Relaxed structures from a DFT study of the reaction O-H* + AlMe2(OiPr) → O-AlMe2* + iPrOH (first ligand exchange) on hydroxylated α-Al2O3(0001), with 15.3 bridging OH per nm²

They can include metastable forms, forms that only their symmetry keeps from distorting, and reference structures, such as a clean host or a free molecule. Many lattices were held, and may come from another functional. Learned potentials proposed many of the starting structures, and made any amorphous part.

A free molecule (1 Al, 5 C, 13 H and 1 O atoms), relaxed in r2SCAN+rVV10:
20
pbc="F F F"
Al -1.346 0.427 0.391
C -3.179 0.015 -0.092
H -3.673 -0.564 0.697
H -3.243 -0.57 -1.013
H -3.782 0.92 -0.224
C -0.81 1.687 1.778
H -1.665 2.18 2.249
H -0.157 2.473 1.381
H -0.242 1.192 2.574
C 1.87 0.099 -1.677
C 1.278 -0.37 -0.358
C 1.776 -1.755 0.022
O -0.135 -0.4 -0.468
H 2.962 0.136 -1.627
H 1.502 1.096 -1.931
H 1.579 -0.587 -2.477
H 1.576 0.34 0.433
H 1.341 -2.072 0.973
H 1.482 -2.477 -0.745
H 2.865 -1.768 0.117

A slab (50 Al, 5 C, 34 H and 85 O atoms), relaxed in r2SCAN+rVV10 with the first 35 atoms held:
174
Lattice="12.5758 0 0 -6.2879 10.891 0 0 0 25" pbc="T T F"
Al 0.001 0 6
Al 8.085 1.556 6
Al 3.594 3.112 6
Al -0.897 4.668 6
Al 7.187 6.224 6
Al 2.696 7.78 6
Al -1.796 9.335 6
O 11.002 0.59 6.137
O 1.299 1.069 6.137
O 3.871 1.453 6.137
O 6.511 2.146 6.137
O 9.383 2.625 6.137
O -0.621 3.009 6.137
O 2.019 3.702 6.137
O 4.892 4.181 6.137
O 7.464 4.565 6.137
O -2.472 5.258 6.137
O 0.401 5.737 6.137
O 2.972 6.121 6.137
O 5.612 6.814 6.137
O -4.091 7.293 6.137
O -1.519 7.677 6.137
O 1.121 8.369 6.137
O 3.994 8.848 6.137
O 6.565 9.233 6.137
O -3.37 9.925 6.137
O -0.498 10.404 6.137
O 2.074 10.788 6.137
Al 5.39 1.038 7.002
Al 0.899 2.594 7.002
Al 8.984 4.149 7.002
Al 4.492 5.705 7.002
Al 0.001 7.261 7.002
Al -4.49 8.817 7.002
Al 3.594 10.373 7.002
Al 2.695 0.518 7.28
Al 10.78 2.074 7.28
Al 6.291 3.631 7.278
Al 1.797 5.187 7.277
Al -2.696 6.743 7.278
Al 5.391 8.299 7.28
Al 0.899 9.855 7.278
O 4.277 0.069 8.279
O 6.789 0.559 8.276
O 9.6 0.93 8.277
O -0.214 1.623 8.281
O 2.296 2.121 8.284
O 5.11 2.489 8.276
O 7.87 3.177 8.278
O 10.381 3.669 8.275
O 0.618 4.043 8.282
O 3.376 4.732 8.278
O 5.887 5.222 8.276
O 8.699 5.598 8.276
O -1.117 6.292 8.274
O 1.397 6.781 8.276
O 4.203 7.152 8.276
O 6.975 7.848 8.273
O -3.092 8.34 8.275
O -0.284 8.712 8.276
O 2.481 9.401 8.278
O 4.992 9.892 8.279
O -4.773 10.269 8.277
Al 3.602 3.113 9.139
Al -0.904 4.668 9.143
Al 7.187 6.224 9.15
Al 2.694 7.778 9.148
Al 8.089 1.554 9.152
Al -1.798 9.337 9.15
Al -6.285 10.889 9.154
Al 5.396 1.037 9.608
Al 0.896 2.593 9.611
Al 8.974 4.147 9.611
Al 4.498 5.706 9.604
Al -0.008 7.273 9.599
Al -4.492 8.815 9.607
Al 3.594 10.369 9.61
O 0.193 5.633 10.44
O 5.808 6.717 10.43
O 8.363 0.117 10.46
O 11.189 0.473 10.466
O 1.112 0.964 10.463
O 3.865 1.674 10.451
O 6.698 2.033 10.464
O 9.203 2.515 10.46
O -0.619 3.233 10.466
O 2.205 3.607 10.494
O 4.688 4.071 10.473
O 7.459 4.786 10.46
O -2.29 5.142 10.461
O 2.968 6.318 10.467
O 8.304 7.185 10.459
O -1.521 7.902 10.46
O 1.312 8.256 10.453
O 3.808 8.728 10.463
O 6.567 9.457 10.46
O -3.185 9.813 10.461
O -0.682 10.297 10.462
Al 1.742 5.203 11.34
Al 2.692 0.51 11.387
Al 10.782 2.067 11.39
Al 6.303 3.631 11.418
Al -2.694 6.741 11.387
Al 5.402 8.287 11.381
Al 0.904 9.847 11.386
Al 12.551 0.01 11.727
Al 8.069 1.571 11.718
Al 3.594 3.095 11.69
Al -0.933 4.68 11.711
Al 7.175 6.234 11.716
Al 2.688 7.799 11.72
Al -1.816 9.356 11.718
O 6.043 5.115 12.523
H 3.961 5.323 12.526
O 1.545 6.658 12.538
O 4.228 7.289 12.534
O 6.941 0.435 12.602
H 4.817 0.604 12.649
O 9.61 1.092 12.564
O -0.421 1.536 12.627
O 2.442 2.016 12.579
O 5.119 2.653 12.563
O 7.663 3.075 12.626
O -2.037 3.549 12.613
O 0.629 4.246 12.58
O 8.721 5.764 12.551
O -1.312 6.209 12.615
H -0.57 6.841 12.615
O 6.767 7.756 12.616
O -2.943 8.224 12.6
H 7.52 8.372 12.646
O -0.276 8.875 12.565
O 2.271 9.308 12.626
O 5.134 9.763 12.593
O -4.766 10.439 12.566
O -2.224 10.878 12.617
H 0.341 2.14 12.654
H 8.386 3.722 12.683
O 3.257 4.656 12.734
H 3.03 9.919 12.661
H 7.331 0.16 13.437
H 2.772 1.765 13.447
H -1.642 3.265 13.442
H -2.57 7.944 13.44
H 5.468 9.464 13.443
H 9.766 1.361 13.471
H 5.351 2.855 13.472
H 0.678 4.629 13.462
H 5.755 5.174 13.457
H 8.866 5.976 13.474
H 1.695 6.492 13.475
H 4.459 7.276 13.468
H -0.114 9.142 13.471
H -4.588 10.67 13.479
Al 3.208 4.601 14.616
O 4.762 5.415 14.825
H 3.908 2.056 15.065
H 7.259 4.571 15.169
H 0.693 5.454 15.232
H 6.724 7.12 15.199
H 1.835 6.793 15.312
H 2.19 2.337 15.394
C 3.186 2.799 15.427
C 1.748 5.702 15.411
H 6.161 3.469 16.012
C 6.606 4.469 16.043
C 5.521 5.536 16.02
C 6.1 6.94 16.082
H 5.295 7.681 16.085
H 3.41 2.926 16.496
H 1.891 5.511 16.485
H 7.216 4.543 16.948
H 4.861 5.386 16.892
H 6.704 7.084 16.982

A slab (50 Al, 5 C, 34 H and 85 O atoms), relaxed in r2SCAN+rVV10 with the first 35 atoms held:
174
Lattice="12.5758 0 0 -6.2879 10.891 0 0 0 25" pbc="T T F"
Al 0.001 0 6
Al 8.085 1.556 6
Al 3.594 3.112 6
Al -0.897 4.668 6
Al 7.187 6.224 6
Al 2.696 7.78 6
Al -1.796 9.335 6
O 11.002 0.59 6.137
O 1.299 1.069 6.137
O 3.871 1.453 6.137
O 6.511 2.146 6.137
O 9.383 2.625 6.137
O -0.621 3.009 6.137
O 2.019 3.702 6.137
O 4.892 4.181 6.137
O 7.464 4.565 6.137
O -2.472 5.258 6.137
O 0.401 5.737 6.137
O 2.972 6.121 6.137
O 5.612 6.814 6.137
O -4.091 7.293 6.137
O -1.519 7.677 6.137
O 1.121 8.369 6.137
O 3.994 8.848 6.137
O 6.565 9.233 6.137
O -3.37 9.925 6.137
O -0.498 10.404 6.137
O 2.074 10.788 6.137
Al 5.39 1.038 7.002
Al 0.899 2.594 7.002
Al 8.984 4.149 7.002
Al 4.492 5.705 7.002
Al 0.001 7.261 7.002
Al -4.49 8.817 7.002
Al 3.594 10.373 7.002
Al 2.696 0.52 7.28
Al 10.78 2.075 7.279
Al 6.288 3.63 7.278
Al 1.797 5.185 7.279
Al -2.693 6.742 7.278
Al 5.39 8.3 7.278
Al 0.898 9.855 7.278
O 4.277 0.067 8.278
O 6.788 0.559 8.275
O 9.599 0.932 8.278
O -0.216 1.622 8.278
O 2.295 2.117 8.28
O 5.107 2.49 8.278
O 7.869 3.179 8.279
O 10.379 3.672 8.274
O 0.617 4.043 8.278
O 3.376 4.732 8.281
O 5.886 5.227 8.276
O 8.698 5.6 8.274
O -1.113 6.289 8.278
O 1.398 6.78 8.275
O 4.205 7.153 8.279
O 6.97 7.847 8.278
O -3.092 8.339 8.276
O -0.281 8.71 8.275
O 2.481 9.402 8.276
O 4.992 9.894 8.278
O -4.772 10.268 8.277
Al -0.895 4.665 9.149
Al 7.186 6.222 9.143
Al 2.692 7.778 9.14
Al -1.789 9.335 9.147
Al 0.003 0.004 9.15
Al 8.085 1.555 9.15
Al 3.593 3.107 9.16
Al 5.387 1.041 9.609
Al 0.896 2.6 9.614
Al 8.979 4.15 9.604
Al 4.479 5.7 9.602
Al 0.001 7.252 9.609
Al -4.486 8.821 9.601
Al 3.591 10.374 9.606
O 1.31 8.263 10.449
O 8.363 0.12 10.462
O 11.186 0.473 10.467
O 1.11 0.968 10.466
O 3.866 1.679 10.457
O 6.699 2.035 10.459
O 9.194 2.52 10.461
O -0.634 3.229 10.452
O 2.205 3.59 10.484
O 4.696 4.082 10.469
O 7.459 4.794 10.457
O -2.293 5.149 10.458
O 0.212 5.624 10.464
O 2.959 6.327 10.472
O 5.792 6.705 10.462
O 8.303 7.188 10.453
O -1.515 7.903 10.459
O 3.81 8.737 10.458
O 6.571 9.463 10.452
O -3.182 9.815 10.461
O -0.679 10.301 10.462
Al 2.698 0.521 11.38
Al 10.777 2.072 11.384
Al 6.283 3.634 11.383
Al 1.793 5.161 11.443
Al -2.688 6.745 11.38
Al 5.41 8.315 11.363
Al 0.908 9.85 11.384
Al 12.552 0.021 11.724
Al 8.06 1.583 11.718
Al 3.572 3.15 11.74
Al -0.937 4.688 11.709
Al 7.189 6.249 11.705
Al 2.674 7.786 11.689
Al -1.813 9.357 11.712
H 4.463 6.353 12.395
O 5.127 2.649 12.536
O 6.954 0.434 12.611
H 4.827 0.606 12.63
O 9.6 1.1 12.566
O -0.432 1.538 12.628
O 2.466 1.978 12.628
O 7.652 3.109 12.619
O 10.515 3.554 12.599
H 8.408 3.722 12.647
O 0.578 4.2 12.557
O 6.024 5.149 12.578
O 8.714 5.768 12.558
O -1.327 6.215 12.617
O 1.525 6.684 12.568
H -0.572 6.83 12.617
O 4.242 7.295 12.561
O 6.783 7.775 12.6
O -2.943 8.227 12.597
H 7.538 8.391 12.621
O -0.274 8.887 12.572
O 2.295 9.294 12.62
O 5.131 9.757 12.59
H 3.048 9.912 12.642
O -4.77 10.432 12.562
O -2.212 10.876 12.621
H 0.316 2.162 12.654
O 3.144 4.619 12.706
H 7.366 0.162 13.435
H 2.902 1.645 13.419
H -1.661 3.288 13.432
H -2.559 7.94 13.43
H 5.498 9.416 13.411
H 9.771 1.374 13.468
H 5.308 2.832 13.46
H 0.724 4.395 13.486
H 6.324 4.882 13.451
H 8.879 6.013 13.469
H 1.63 6.603 13.518
H -0.143 9.212 13.464
H -4.613 10.703 13.468
H 3.97 6.969 13.907
Al 3.184 4.66 14.459
O 3.658 6.45 14.771
H 6.05 7.593 15.051
H 5.583 3.667 15.179
H 0.647 5.26 15.204
H 3.872 9.071 15.208
H 4.3 2.482 15.396
H 1.002 3.544 15.41
C 4.519 3.558 15.434
C 1.451 4.547 15.439
H 6.063 6.05 15.92
C 5.681 7.074 15.943
C 4.164 7.076 15.975
H 2.477 8.418 16.075
C 3.568 8.467 16.069
H 4.454 3.82 16.5
H 1.685 4.728 16.498
H 3.8 6.454 16.801
H 6.082 7.569 16.832
H 3.903 8.967 16.982

A slab (50 Al, 5 C, 34 H and 85 O atoms), relaxed in r2SCAN+rVV10 with the first 35 atoms held:
174
Lattice="12.5758 0 0 -6.2879 10.891 0 0 0 25" pbc="T T F"
Al 0.001 0 6
Al 8.085 1.556 6
Al 3.594 3.112 6
Al -0.897 4.668 6
Al 7.187 6.224 6
Al 2.696 7.78 6
Al -1.796 9.335 6
O 11.002 0.59 6.137
O 1.299 1.069 6.137
O 3.871 1.453 6.137
O 6.511 2.146 6.137
O 9.383 2.625 6.137
O -0.621 3.009 6.137
O 2.019 3.702 6.137
O 4.892 4.181 6.137
O 7.464 4.565 6.137
O -2.472 5.258 6.137
O 0.401 5.737 6.137
O 2.972 6.121 6.137
O 5.612 6.814 6.137
O -4.091 7.293 6.137
O -1.519 7.677 6.137
O 1.121 8.369 6.137
O 3.994 8.848 6.137
O 6.565 9.233 6.137
O -3.37 9.925 6.137
O -0.498 10.404 6.137
O 2.074 10.789 6.137
Al 5.391 1.038 7.002
Al 0.899 2.594 7.002
Al 8.984 4.149 7.002
Al 4.492 5.705 7.002
Al 0.001 7.261 7.002
Al -4.491 8.817 7.002
Al 3.594 10.373 7.002
Al 2.695 0.518 7.28
Al 10.78 2.074 7.28
Al 6.291 3.631 7.278
Al 1.796 5.187 7.277
Al -2.695 6.743 7.276
Al 5.39 8.299 7.281
Al 0.899 9.855 7.278
O 4.276 0.068 8.277
O 6.789 0.559 8.275
O 9.6 0.931 8.277
O -0.214 1.623 8.279
O 2.296 2.12 8.283
O 5.11 2.49 8.279
O 7.871 3.177 8.279
O 10.38 3.669 8.274
O 0.619 4.043 8.281
O 3.379 4.731 8.281
O 5.887 5.222 8.28
O 8.698 5.598 8.275
O -1.118 6.291 8.27
O 1.399 6.781 8.274
O 4.206 7.152 8.279
O 6.97 7.845 8.278
O -3.095 8.338 8.274
O -0.286 8.712 8.274
O 2.481 9.402 8.275
O 4.992 9.893 8.277
O -4.774 10.267 8.276
Al 3.6 3.111 9.143
Al -0.903 4.668 9.144
Al 7.188 6.221 9.149
Al -1.8 9.335 9.149
Al 0.002 0 9.152
Al 8.09 1.552 9.151
Al 2.694 7.781 9.151
Al 5.395 1.035 9.605
Al 0.898 2.596 9.613
Al 8.979 4.146 9.608
Al 4.492 5.705 9.607
Al -0.009 7.272 9.597
Al -4.496 8.815 9.608
Al 3.595 10.369 9.609
O 3.867 1.676 10.447
O 0.188 5.631 10.428
O 1.311 8.259 10.445
O 8.364 0.118 10.46
O 11.188 0.475 10.465
O 1.112 0.962 10.459
O 6.702 2.031 10.46
O 9.201 2.516 10.463
O -0.621 3.232 10.46
O 2.216 3.613 10.491
O 4.696 4.077 10.488
O 7.46 4.786 10.458
O -2.293 5.139 10.463
O 2.972 6.319 10.469
O 5.799 6.701 10.457
O 8.299 7.184 10.46
O -1.523 7.901 10.457
O 3.806 8.732 10.461
O 6.564 9.455 10.461
O -3.186 9.811 10.459
O -0.683 10.297 10.459
Al 1.735 5.209 11.342
Al 2.694 0.508 11.385
Al 10.784 2.07 11.389
Al 6.306 3.623 11.392
Al -2.694 6.736 11.385
Al 5.393 8.293 11.389
Al 0.904 9.847 11.38
Al 12.555 0.016 11.723
Al 8.07 1.57 11.72
Al 3.593 3.096 11.701
Al -0.923 4.678 11.716
Al 7.168 6.241 11.715
Al 2.675 7.788 11.725
Al -1.816 9.351 11.716
O 5.133 2.631 12.544
O 1.543 6.65 12.522
O 6.945 0.437 12.605
H 4.817 0.597 12.641
O 9.61 1.097 12.566
O -0.418 1.542 12.622
O 2.441 2.004 12.563
H 0.336 2.16 12.646
O 7.662 3.09 12.624
O -2.035 3.55 12.616
O 0.635 4.243 12.562
O 6.022 5.111 12.571
H 4.044 5.243 12.64
O 8.705 5.762 12.562
O -1.317 6.21 12.61
H -0.564 6.829 12.604
O 4.22 7.311 12.554
O 6.763 7.757 12.623
O -2.944 8.219 12.599
O -0.274 8.876 12.559
O 2.271 9.311 12.622
O 5.14 9.773 12.603
O -4.766 10.436 12.565
O -2.224 10.872 12.614
H 8.409 3.714 12.665
H 7.517 8.372 12.65
H 3.028 9.922 12.65
O 3.291 4.617 12.795
H 7.344 0.145 13.43
H -1.624 3.266 13.438
H -2.563 7.944 13.438
H 5.515 9.488 13.441
H 9.776 1.359 13.472
H 2.729 1.772 13.45
H 5.359 2.741 13.468
H 0.756 4.606 13.459
H 6.287 4.896 13.469
H 8.86 6.01 13.475
H 1.6 6.413 13.471
H 4.359 7.527 13.477
H -0.103 9.132 13.466
H -4.582 10.671 13.475
Al 3.148 4.514 14.672
O 1.644 5.437 14.833
H 5.127 6.284 14.957
H -0.229 7.312 15.028
H 3.688 1.959 15.2
H 1.937 2.247 15.222
H -0.957 4.948 15.199
C 2.913 2.702 15.436
C 4.733 5.393 15.459
H 5.577 4.693 15.552
H 1.285 7.859 15.783
C 0.425 7.194 15.9
C 0.877 5.744 15.987
H 0.024 3.758 16.092
C -0.312 4.798 16.072
H 2.957 2.812 16.529
H 4.503 5.692 16.491
H -0.13 7.49 16.794
H 1.504 5.618 16.885
H -0.904 4.987 16.972

A slab (50 Al, 5 C, 34 H and 85 O atoms), relaxed in r2SCAN+rVV10 with the first 35 atoms held:
174
Lattice="12.5758 0 0 -6.2879 10.891 0 0 0 25" pbc="T T F"
Al 0.001 0 6
Al 8.085 1.556 6
Al 3.594 3.112 6
Al -0.897 4.668 6
Al 7.187 6.224 6
Al 2.696 7.78 6
Al -1.796 9.335 6
O 11.002 0.59 6.137
O 1.299 1.069 6.137
O 3.871 1.453 6.137
O 6.511 2.146 6.137
O 9.383 2.625 6.137
O -0.621 3.009 6.137
O 2.019 3.702 6.137
O 4.892 4.181 6.137
O 7.464 4.565 6.137
O -2.472 5.258 6.137
O 0.401 5.737 6.137
O 2.972 6.121 6.137
O 5.612 6.814 6.137
O -4.091 7.293 6.137
O -1.519 7.677 6.137
O 1.121 8.369 6.137
O 3.994 8.848 6.137
O 6.565 9.233 6.137
O -3.37 9.925 6.137
O -0.498 10.404 6.137
O 2.074 10.789 6.137
Al 5.391 1.038 7.002
Al 0.899 2.594 7.002
Al 8.984 4.149 7.002
Al 4.492 5.705 7.002
Al 0.001 7.261 7.002
Al -4.491 8.817 7.002
Al 3.594 10.373 7.002
Al 2.695 0.518 7.279
Al 10.78 2.074 7.279
Al 6.291 3.63 7.277
Al 1.797 5.187 7.278
Al -2.694 6.743 7.277
Al 5.39 8.299 7.28
Al 0.9 9.855 7.277
O 4.277 0.068 8.277
O 6.789 0.559 8.275
O 9.6 0.931 8.276
O -0.215 1.624 8.279
O 2.296 2.121 8.284
O 5.11 2.491 8.278
O 7.871 3.176 8.277
O 10.381 3.669 8.275
O 0.619 4.043 8.282
O 3.379 4.732 8.281
O 5.886 5.223 8.279
O 8.699 5.598 8.275
O -1.117 6.291 8.271
O 1.4 6.781 8.275
O 4.206 7.152 8.279
O 6.971 7.845 8.276
O -3.095 8.339 8.274
O -0.285 8.712 8.274
O 2.482 9.402 8.276
O 4.992 9.893 8.278
O -4.774 10.268 8.276
Al 3.601 3.112 9.144
Al -0.902 4.669 9.145
Al 7.189 6.222 9.148
Al -1.799 9.335 9.149
Al 0.003 0 9.152
Al 8.09 1.552 9.15
Al 2.694 7.781 9.152
Al 5.394 1.034 9.606
Al 0.899 2.597 9.614
Al 8.98 4.146 9.607
Al 4.493 5.706 9.606
Al -0.008 7.272 9.598
Al -4.495 8.816 9.607
Al 3.594 10.369 9.609
O 3.866 1.676 10.447
O 0.191 5.632 10.433
O 1.312 8.258 10.447
O 8.363 0.118 10.459
O 11.188 0.475 10.465
O 1.112 0.962 10.457
O 6.702 2.031 10.458
O 9.201 2.517 10.463
O -0.617 3.233 10.465
O 2.214 3.616 10.496
O 4.695 4.077 10.487
O 7.461 4.786 10.454
O -2.292 5.139 10.462
O 2.975 6.32 10.472
O 5.8 6.703 10.455
O 8.299 7.183 10.458
O -1.524 7.901 10.455
O 3.807 8.733 10.463
O 6.565 9.456 10.461
O -3.186 9.812 10.459
O -0.683 10.296 10.459
Al 1.739 5.213 11.349
Al 2.693 0.509 11.384
Al 10.784 2.069 11.389
Al 6.306 3.623 11.389
Al -2.695 6.737 11.382
Al 5.394 8.293 11.389
Al 0.903 9.846 11.383
Al 12.555 0.017 11.722
Al 8.069 1.57 11.719
Al 3.592 3.096 11.703
Al -0.923 4.679 11.718
Al 7.168 6.241 11.712
Al 2.678 7.789 11.726
Al -1.818 9.353 11.717
O 5.132 2.63 12.545
O 1.55 6.651 12.531
O 6.942 0.437 12.602
H 4.815 0.598 12.643
O 9.609 1.096 12.565
O -0.418 1.541 12.622
O 2.435 2.004 12.557
H 0.338 2.155 12.647
O 7.661 3.09 12.622
O -2.036 3.55 12.614
O 0.634 4.253 12.582
O 6.02 5.111 12.559
O 8.705 5.761 12.559
O -1.317 6.213 12.604
H -0.566 6.835 12.591
O 4.221 7.312 12.56
O 6.765 7.757 12.621
O -2.946 8.22 12.597
H 7.521 8.371 12.649
O -0.275 8.872 12.554
O 2.27 9.311 12.624
O 5.142 9.772 12.604
O -4.767 10.437 12.565
O -2.225 10.872 12.615
H 8.406 3.714 12.664
H 4.047 5.231 12.652
H 3.025 9.926 12.652
O 3.291 4.61 12.807
H 7.329 0.149 13.434
H -1.627 3.265 13.437
H -2.57 7.946 13.439
H 5.524 9.489 13.439
H 9.773 1.356 13.472
H 2.707 1.78 13.452
H 5.363 2.758 13.466
H 0.746 4.639 13.467
H 6.268 4.903 13.464
H 8.857 6.006 13.472
H 1.645 6.425 13.482
H 4.358 7.547 13.479
H -0.103 9.096 13.469
H -4.585 10.677 13.475
Al 3.169 4.483 14.69
O 1.758 5.536 14.894
H -0.48 6.92 14.857
H 5.245 6.115 15.002
H 3.499 1.896 15.213
H 1.771 2.313 15.184
H 5.686 4.441 15.346
C 2.771 2.691 15.434
C 4.87 5.177 15.429
H 0.837 7.947 15.474
C 0.166 7.114 15.718
C 0.994 5.879 16.041
H 0.308 5.044 16.264
H 2.792 2.787 16.529
H 4.76 5.346 16.507
H -0.456 7.403 16.569
H 2.597 6.913 17.049
C 1.885 6.106 17.252
H 2.451 5.204 17.501
H 1.287 6.381 18.125

A slab (50 Al, 5 C, 34 H and 85 O atoms), relaxed in r2SCAN+rVV10 with the first 35 atoms held:
174
Lattice="12.5758 0 0 -6.2879 10.891 0 0 0 25" pbc="T T F"
Al 0.001 0 6
Al 8.085 1.556 6
Al 3.594 3.112 6
Al -0.897 4.668 6
Al 7.187 6.224 6
Al 2.696 7.78 6
Al -1.796 9.335 6
O 11.002 0.59 6.137
O 1.299 1.069 6.137
O 3.871 1.453 6.137
O 6.511 2.146 6.137
O 9.383 2.625 6.137
O -0.621 3.009 6.137
O 2.019 3.702 6.137
O 4.892 4.181 6.137
O 7.464 4.565 6.137
O -2.472 5.258 6.137
O 0.401 5.737 6.137
O 2.972 6.121 6.137
O 5.612 6.814 6.137
O -4.091 7.293 6.137
O -1.519 7.677 6.137
O 1.121 8.369 6.137
O 3.994 8.848 6.137
O 6.565 9.233 6.137
O -3.37 9.925 6.137
O -0.498 10.404 6.137
O 2.074 10.789 6.137
Al 5.391 1.038 7.002
Al 0.899 2.594 7.002
Al 8.984 4.149 7.002
Al 4.492 5.705 7.002
Al 0.001 7.261 7.002
Al -4.491 8.817 7.002
Al 3.594 10.373 7.002
Al 2.695 0.518 7.28
Al 10.78 2.074 7.279
Al 6.291 3.631 7.278
Al 1.797 5.188 7.277
Al -2.695 6.743 7.277
Al 5.39 8.299 7.281
Al 0.9 9.855 7.278
O 4.277 0.069 8.278
O 6.789 0.559 8.275
O 9.601 0.93 8.277
O -0.213 1.621 8.277
O 2.296 2.12 8.282
O 5.11 2.491 8.28
O 7.87 3.177 8.278
O 10.379 3.67 8.272
O 0.62 4.043 8.28
O 3.38 4.732 8.281
O 5.888 5.223 8.278
O 8.699 5.599 8.275
O -1.118 6.292 8.27
O 1.399 6.783 8.275
O 4.205 7.151 8.281
O 6.971 7.846 8.277
O -3.094 8.34 8.275
O -0.284 8.713 8.276
O 2.48 9.401 8.276
O 4.992 9.892 8.277
O -4.773 10.269 8.278
Al 3.6 3.111 9.143
Al -0.904 4.667 9.144
Al 7.189 6.222 9.149
Al 0.002 0 9.153
Al 8.09 1.552 9.15
Al 2.692 7.781 9.154
Al -1.798 9.336 9.151
Al 5.395 1.035 9.606
Al 0.898 2.597 9.611
Al 8.981 4.147 9.607
Al 4.492 5.708 9.605
Al -0.009 7.272 9.597
Al -4.493 8.817 9.608
Al 3.594 10.367 9.609
O 3.867 1.677 10.449
O -0.628 3.23 10.447
O 0.189 5.634 10.427
O 8.364 0.116 10.46
O 11.19 0.474 10.463
O 1.116 0.968 10.465
O 6.704 2.031 10.458
O 9.2 2.515 10.46
O 2.225 3.607 10.486
O 4.703 4.083 10.486
O 7.464 4.786 10.458
O -2.292 5.141 10.462
O 2.963 6.317 10.472
O 5.804 6.698 10.455
O 8.302 7.186 10.46
O -1.523 7.903 10.457
O 1.309 8.252 10.457
O 3.805 8.731 10.458
O 6.566 9.459 10.46
O -3.184 9.814 10.463
O -0.682 10.297 10.463
Al 1.732 5.198 11.338
Al 2.696 0.516 11.388
Al 10.784 2.07 11.383
Al 6.31 3.623 11.388
Al -2.692 6.737 11.383
Al 5.395 8.296 11.384
Al 0.906 9.845 11.385
Al 12.555 0.019 11.726
Al 8.07 1.568 11.719
Al 3.601 3.106 11.703
Al -0.919 4.678 11.717
Al 7.172 6.243 11.715
Al 2.679 7.785 11.733
Al -1.817 9.353 11.718
O 5.141 2.632 12.529
O 0.641 4.218 12.511
O 4.235 7.306 12.521
O 6.947 0.435 12.606
H 4.824 0.6 12.64
O 9.612 1.096 12.561
O -0.418 1.547 12.619
O 2.459 2.023 12.603
H 0.33 2.172 12.626
O 7.673 3.092 12.621
O -2.04 3.552 12.606
H 8.43 3.704 12.65
O 6.047 5.106 12.598
H 4.036 5.298 12.57
O 8.709 5.765 12.562
O -1.317 6.207 12.613
O 1.549 6.637 12.551
H -0.571 6.833 12.618
O 6.766 7.761 12.618
O -2.937 8.218 12.606
H 7.52 8.376 12.649
O -0.275 8.876 12.565
O 2.272 9.306 12.626
O 5.137 9.775 12.596
O -4.762 10.444 12.562
O -2.22 10.878 12.618
H 3.034 9.912 12.655
O 3.314 4.653 12.776
H 7.344 0.152 13.435
H -1.649 3.278 13.441
H 0.851 4.453 13.447
H 6.41 4.826 13.443
H -2.542 7.928 13.434
H 5.477 9.479 13.445
H 9.781 1.349 13.47
H 2.816 1.751 13.453
H 5.303 2.76 13.465
H 8.871 6.02 13.471
H 1.547 6.406 13.489
H 4.412 7.402 13.459
H -0.117 9.152 13.469
H -4.583 10.661 13.478
Al 3.267 4.676 14.664
O 1.525 4.93 14.847
H 0.029 2.766 15.043
H 5.249 6.405 14.985
H 3.707 2.029 15.153
H 3.681 7.194 15.257
H 5.126 3.029 15.437
C 4.234 6.251 15.374
C 4.025 3.029 15.471
H -0.339 5.193 15.605
C 0.597 4.684 15.891
C 0.324 3.19 16.009
H 1.227 2.665 16.339
H 3.795 3.078 16.545
H 4.348 6.12 16.459
H -0.471 2.993 16.734
H 1.301 6.343 17.084
C 1.092 5.277 17.2
H 2.016 4.78 17.517
H 0.35 5.151 17.994
